Relaxed structures: P213 CoSi(100) on Imma Zn2SnO4(001) [spinel (100)]

2 cells of CoSi(100) on 1 of Zn2SnO4(001), with [01-1] along [100]; the film is strained by +0.8% and −3.3% in the plane and +1.3% along its normal. The learned potential PET-MAD placed the film on the substrate, for up to three pairs of terminations. DFT then relaxed up to 6 Å on each side of the interface, with the rest of the substrate held and the rest of the film rigid, and the same atoms of each slab alone.

The interface (24 Co, 48 O, 24 Si, 12 Sn and 24 Zn atoms), relaxed in r2SCAN+rVV10:
132
Lattice="5.9844 0 0 0 6.236 0 0 0 51.2" pbc="T T F"
O 1.336 4.676 6.704
O 4.644 4.676 6.7
O 1.316 1.557 6.766
O 4.663 1.557 6.765
Sn 5.982 3.121 6.913
Sn 5.983 6.23 6.912
Zn 2.992 4.674 7.881
O 5.979 0.104 8.919
Zn 1.52 1.557 8.912
Zn 4.455 1.558 8.907
O 5.981 3.012 8.919
O 2.989 0.082 9.034
O 2.988 3.032 9.035
Zn -0.001 4.676 9.945
O 1.601 1.558 11.079
O 4.383 1.558 11.081
Sn 2.993 3.117 11.085
O 1.602 4.675 11.125
O 4.38 4.677 11.125
Sn 2.992 6.235 11.085
Zn 0 1.559 12.309
O 2.992 3.224 13.125
O 2.992 6.13 13.125
Zn 1.496 4.677 13.252
Zn 4.488 4.677 13.252
O 0 3.224 13.379
O 0 6.13 13.379
Zn 2.992 1.559 14.195
Sn 0 0 15.416
O 1.399 1.559 15.422
O 4.585 1.559 15.422
Sn 0 3.118 15.416
O 1.399 4.677 15.411
O 4.585 4.677 15.411
Zn 2.992 4.677 16.638
O 0 0.106 17.455
O 0 3.013 17.455
Zn 1.496 1.559 17.581
Zn 4.488 1.559 17.581
O 2.992 0.106 17.708
O 2.992 3.013 17.708
Zn 0 4.677 18.524
Sn 2.992 0 19.746
O 1.593 1.559 19.741
O 4.391 1.559 19.741
Sn 2.992 3.118 19.746
O 1.593 4.677 19.752
O 4.391 4.677 19.752
Zn 0 1.559 20.968
O 2.992 3.224 21.784
O 2.992 6.13 21.784
Zn 1.496 4.677 21.911
Zn 4.488 4.677 21.911
O 0 3.224 22.038
O 0 6.13 22.038
Zn 2.992 1.559 22.854
Sn 0 0 24.076
O 1.399 1.559 24.082
O 4.585 1.559 24.082
Sn 0 3.118 24.076
O 1.399 4.677 24.07
O 4.585 4.677 24.07
Zn 2.992 4.677 25.298
O 0 0.108 26.111
O 0 3.01 26.116
Zn 1.496 1.549 26.225
Zn 4.492 1.554 26.239
O 2.991 3.01 26.346
O 2.995 0.104 26.364
Zn 0.001 4.681 27.179
O 1.599 1.559 28.396
O 4.367 1.563 28.407
Sn 2.967 3.146 28.361
O 1.575 4.694 28.417
O 4.406 4.688 28.428
Sn 2.985 6.223 28.396
Zn 0.004 1.663 29.595
O 3.054 3.25 30.369
O 2.933 6.082 30.443
Zn 4.596 4.591 30.591
O 0.087 3.239 30.732
O 5.871 0.05 30.832
Zn 1.415 4.729 30.769
Zn 3.105 1.572 31.334
Si 5.593 0.465 32.493
Co 0.526 2.684 32.659
Co 3.453 5.713 32.772
Si 2.587 3.609 32.879
Si 1.855 0.999 33.496
Si 4.942 4.126 33.463
Co 4.054 1.96 33.552
Co 1.038 5.134 33.624
Si 5.844 1.978 34.883
Co 1.914 2.883 34.893
Si 2.869 5.114 34.935
Co 4.944 6.024 34.852
Si 3.426 1.374 35.729
Si 0.408 4.503 35.749
Co 1.278 0.409 35.789
Co 4.272 3.519 35.775
Si 5.459 0.419 37.132
Co 0.397 2.615 37.071
Si 2.469 3.533 37.136
Co 3.396 5.738 37.081
Si 1.897 1.003 37.956
Co 4.029 1.977 37.995
Si 4.889 4.121 37.956
Co 1.037 5.095 37.995
Si 5.825 1.972 39.348
Co 1.912 2.877 39.286
Si 2.833 5.09 39.348
Co 4.904 5.995 39.286
Co 1.279 0.413 40.199
Si 3.408 1.391 40.163
Co 4.271 3.531 40.199
Si 0.415 4.509 40.163
Si 5.465 0.428 41.55
Co 0.395 2.639 41.461
Si 2.472 3.546 41.55
Co 3.387 5.757 41.461
Si 1.892 0.998 42.38
Co 4.024 1.972 42.357
Si 4.884 4.116 42.38
Co 1.032 5.09 42.357
Co 1.877 2.903 43.637
Co 4.869 6.021 43.637
Si 5.795 1.974 43.893
Si 2.803 5.091 43.893
Co 1.289 0.391 44.48
Si 3.353 1.373 44.548
Co 4.281 3.509 44.48
Si 0.36 4.492 44.548

The strained slab of P213 CoSi(100) alone (24 Co and 24 Si atoms), relaxed in r2SCAN+rVV10:
48
Lattice="5.9844 0 0 0 6.236 0 0 0 25.6" pbc="T T F"
Si 5.509 0.533 6.887
Co 0.465 2.64 6.94
Si 2.517 3.651 6.887
Co 3.457 5.758 6.94
Si 1.911 1.026 7.579
Si 4.904 4.144 7.579
Co 4.003 2.031 7.75
Co 1.01 5.149 7.75
Co 1.935 2.922 9.038
Co 4.928 6.04 9.038
Si 5.845 1.994 9.063
Si 2.853 5.112 9.063
Co 1.281 0.426 9.934
Si 3.408 1.402 9.89
Co 4.273 3.544 9.934
Si 0.416 4.52 9.89
Co 0.399 2.638 11.227
Co 3.392 5.756 11.228
Si 5.46 0.439 11.286
Si 2.468 3.557 11.286
Si 1.898 1.026 12.107
Co 4.03 2 12.147
Si 4.89 4.144 12.107
Co 1.038 5.118 12.147
Co 1.913 2.9 13.438
Co 4.905 6.018 13.438
Si 5.826 1.995 13.5
Si 2.834 5.113 13.5
Si 3.409 1.414 14.314
Si 0.416 4.532 14.314
Co 1.28 0.436 14.35
Co 4.272 3.554 14.35
Co 0.396 2.662 15.613
Co 3.388 5.78 15.613
Si 5.466 0.451 15.701
Si 2.473 3.569 15.701
Si 1.893 1.021 16.532
Co 4.025 1.995 16.508
Si 4.885 4.139 16.532
Co 1.033 5.113 16.508
Co 1.878 2.926 17.788
Co 4.87 6.044 17.788
Si 5.796 1.997 18.044
Si 2.804 5.115 18.044
Co 1.29 0.414 18.631
Co 4.282 3.532 18.631
Si 3.354 1.397 18.699
Si 0.361 4.515 18.699

The interface (24 Co, 48 O, 24 Si, 12 Sn and 24 Zn atoms), relaxed in r2SCAN+rVV10:
132
Lattice="5.9844 0 0 0 6.236 0 0 0 51.2" pbc="T T F"
Zn 2.978 4.676 6.671
O 5.98 0.123 6.92
O 5.983 2.992 6.921
O 2.989 0.202 7.109
Zn 1.309 1.557 7.062
Zn 4.669 1.558 7.056
O 2.989 2.913 7.108
Zn 5.981 4.676 7.786
O 1.63 4.675 9.145
O 4.353 4.677 9.148
Sn 2.992 0.018 9.219
O 1.607 1.558 9.221
O 4.376 1.558 9.222
Sn 2.992 3.098 9.218
Zn 0.001 1.558 10.42
O 2.992 3.232 11.252
Zn 1.496 4.677 11.346
Zn 4.488 4.677 11.346
O 2.992 6.123 11.252
O 0 3.224 11.473
O 0 6.13 11.473
Zn 2.992 1.559 12.289
Sn 0 0 13.511
O 1.399 1.559 13.517
O 4.585 1.559 13.517
Sn 0 3.118 13.511
O 1.399 4.677 13.505
O 4.585 4.677 13.505
Zn 2.992 4.677 14.733
O 0 0.106 15.549
O 0 3.013 15.549
Zn 1.496 1.559 15.676
Zn 4.488 1.559 15.676
O 2.992 0.106 15.803
O 2.992 3.013 15.803
Zn 0 4.677 16.619
Sn 2.992 0 17.841
O 1.593 1.559 17.835
O 4.391 1.559 17.835
Sn 2.992 3.118 17.841
O 1.593 4.677 17.846
O 4.391 4.677 17.846
Zn 0 1.559 19.063
O 2.992 3.224 19.879
O 2.992 6.13 19.879
Zn 1.496 4.677 20.006
Zn 4.488 4.677 20.006
O 0 3.224 20.133
O 0 6.13 20.133
Zn 2.992 1.559 20.949
Sn 0 0 22.171
O 1.399 1.559 22.176
O 4.585 1.559 22.176
Sn 0 3.118 22.171
O 1.399 4.677 22.165
O 4.585 4.677 22.165
Zn 2.992 4.677 23.392
O 0 0.106 24.209
O 0 3.013 24.209
Zn 1.496 1.559 24.335
Zn 4.488 1.559 24.335
O 2.992 0.106 24.462
O 2.992 3.013 24.462
Zn 0 4.677 25.279
Sn 2.97 0.003 26.497
O 1.587 1.573 26.494
O 4.386 1.56 26.488
Sn 2.995 3.122 26.485
O 1.592 4.669 26.513
O 4.39 4.686 26.494
Zn 5.972 1.613 27.721
O 3.03 3.22 28.512
O 3.018 6.124 28.525
Zn 4.534 4.713 28.6
Zn 1.553 4.602 28.715
O 0.076 6.146 28.744
O 5.954 3.243 28.862
Zn 3.067 1.563 29.562
Sn 0.156 0.047 30.741
O 4.636 1.543 30.72
O 1.403 4.625 30.79
O 4.506 4.814 30.835
O 1.527 1.654 30.893
Sn 5.847 3.19 30.932
Si 4.145 5.05 32.581
Si 1.406 1.855 32.713
Co 5.136 0.948 32.795
Co 2.123 4.125 32.786
Si 3.59 2.475 33.491
Co 5.716 3.419 33.515
Si 0.582 5.568 33.558
Co 2.744 0.309 33.695
Co 0.637 1.233 34.899
Si 1.539 3.424 34.922
Co 3.615 4.332 34.884
Si 4.556 0.288 34.952
Si 5.098 2.815 35.74
Co 2.957 1.857 35.819
Co 5.951 4.944 35.815
Si 2.101 5.935 35.781
Co 5.079 0.941 37.105
Co 2.079 4.052 37.1
Si 1.157 1.856 37.163
Si 4.148 4.968 37.159
Co 2.719 0.296 38.024
Si 3.579 2.44 37.984
Co 5.712 3.414 38.024
Si 0.587 5.558 37.984
Co 0.602 1.196 39.314
Co 3.594 4.314 39.314
Si 4.516 0.291 39.376
Si 1.523 3.409 39.376
Co 2.961 1.85 40.227
Si 5.09 2.828 40.191
Co 5.953 4.968 40.227
Si 2.098 5.946 40.191
Co 5.07 0.958 41.489
Co 2.078 4.076 41.489
Si 1.163 1.865 41.578
Si 4.155 4.982 41.578
Co 2.715 0.291 42.385
Si 3.574 2.435 42.408
Co 5.707 3.409 42.385
Si 0.582 5.553 42.408
Co 0.567 1.222 43.665
Co 3.56 4.34 43.665
Si 4.486 0.292 43.921
Si 1.493 3.41 43.921
Co 2.971 1.828 44.508
Co 5.963 4.946 44.508
Si 5.035 2.81 44.576
Si 2.043 5.928 44.576
